Relaxed structures: AlP0.9375Sb0.0625/Al0.5625Ga0.4375As0.6875P0.3125 on GaP(001)

Each layer is strained to the substrate's lattice, and an alloy is one quasirandom cell.

Bulk Al0.5625Ga0.4375As0.6875P0.3125, strained in its (001) plane (9 Al, 11 As, 7 Ga and 5 P atoms), relaxed in r2SCAN+rVV10:
32
Lattice="7.6863 0 0 0 7.6863 0 0 0 11.476" pbc="T T T"
Al 7.677 0.042 0.669
Al 0 3.8 0.655
Ga 3.849 3.85 0.707
Al 3.851 7.68 0.722
As 1.904 3.848 2.148
As 5.785 3.846 2.156
As 1.904 7.682 2.153
As 5.78 7.682 2.159
Al 1.919 1.925 3.599
Ga 5.763 1.917 3.606
Al 1.871 5.763 3.636
Ga 5.812 5.769 3.635
As 3.842 1.913 5.057
As 7.685 1.911 5.056
As 3.847 5.772 5.058
P 7.68 5.773 5.059
Ga 3.851 0.006 6.539
Ga 3.89 3.836 6.503
Ga 7.644 3.881 6.451
Al 7.68 7.646 6.493
P 1.908 0.003 7.884
P 5.779 0.003 7.892
As 1.908 3.841 7.888
P 5.782 3.842 7.887
Al 5.766 5.765 9.248
Al 1.876 1.88 9.309
Ga 5.808 1.924 9.274
Al 1.92 5.807 9.285
As 3.85 1.913 10.724
P 7.678 1.914 10.718
As 3.854 5.775 10.723
As 7.675 5.77 10.725

A superlattice of the two layers (38 Al, 18 As, 10 Ga, 29 P and 1 Sb atoms), relaxed in r2SCAN:
96
Lattice="7.6863 0 0 0 7.6863 0 0 0 33.9375" pbc="T T T"
Al 0 3.887 0.742
Al 7.685 7.641 0.738
Al 3.845 3.857 0.766
Al 3.846 7.671 0.763
P 1.919 3.86 2.127
P 5.768 3.86 2.127
P 1.919 7.669 2.123
P 5.769 7.669 2.125
Al 1.929 1.92 3.476
Al 5.758 1.921 3.476
Al 1.923 5.765 3.522
Al 5.764 5.765 3.522
P 0 1.921 4.82
P 3.843 1.921 4.87
P 0 5.765 4.895
P 3.843 5.765 4.902
Al 0 0.037 6.222
Al 0 3.806 6.222
Al 3.843 0.007 6.267
Al 3.843 3.836 6.267
P 1.897 0.036 7.618
P 5.789 0.036 7.618
P 1.897 3.807 7.618
P 5.789 3.807 7.618
Al 1.785 5.765 8.923
Al 5.902 5.765 8.923
Al 1.915 1.922 9.057
Al 5.771 1.921 9.057
P 0 1.921 10.444
P 3.843 1.921 10.442
P 0 5.766 10.444
Sb 3.843 5.765 10.443
Al 0 0.008 11.833
Al -0.001 3.836 11.83
Al 3.843 0.139 11.961
Al 3.844 3.705 11.96
P 1.89 0.029 13.271
P 5.796 0.029 13.271
P 1.889 3.815 13.265
P 5.797 3.815 13.268
Al 1.921 5.762 14.61
Al 5.765 5.764 14.612
Al 1.89 1.925 14.672
Al 5.796 1.924 14.674
P 3.842 1.925 16.017
P 0.001 5.764 15.991
P 3.842 5.766 15.984
P 0 1.923 16.066
Al 0.003 3.864 17.391
Ga 3.847 3.86 17.387
Al 0.006 7.667 17.391
Al 3.837 7.675 17.376
As 5.763 7.666 18.838
As 1.919 3.865 18.858
As 5.771 3.863 18.86
As 1.924 7.665 18.858
Al 1.921 1.923 20.288
Ga 5.761 1.91 20.283
Ga 5.792 5.777 20.345
Al 1.884 5.765 20.357
As 3.844 1.911 21.75
As 7.683 1.908 21.742
As 3.845 5.773 21.785
P 7.675 5.776 21.758
Ga 7.643 3.878 23.148
Ga 3.851 0.013 23.247
Ga 3.89 3.828 23.21
Al 7.68 7.65 23.192
P 1.904 0.005 24.588
P 5.781 0.004 24.595
As 1.905 3.838 24.592
P 5.785 3.84 24.59
Al 5.766 5.764 25.95
Al 1.874 1.879 26.017
Ga 5.808 1.924 25.98
Al 1.92 5.808 25.988
As 3.85 1.911 27.431
P 7.676 1.911 27.424
As 3.855 5.776 27.428
As 7.674 5.772 27.428
Al 0.001 3.798 28.831
Al 7.673 0.042 28.853
Ga 3.847 3.849 28.892
Al 3.856 7.68 28.909
As 1.898 3.842 30.328
As 5.79 3.841 30.335
As 1.903 7.685 30.33
As 5.783 7.685 30.358
Al 1.921 1.921 31.787
Ga 5.765 1.926 31.805
Al 1.866 5.764 31.804
Ga 5.817 5.757 31.821
P 0.005 5.762 33.25
As 3.836 5.762 33.22
As 0.008 1.924 33.261
As 3.835 1.922 33.257
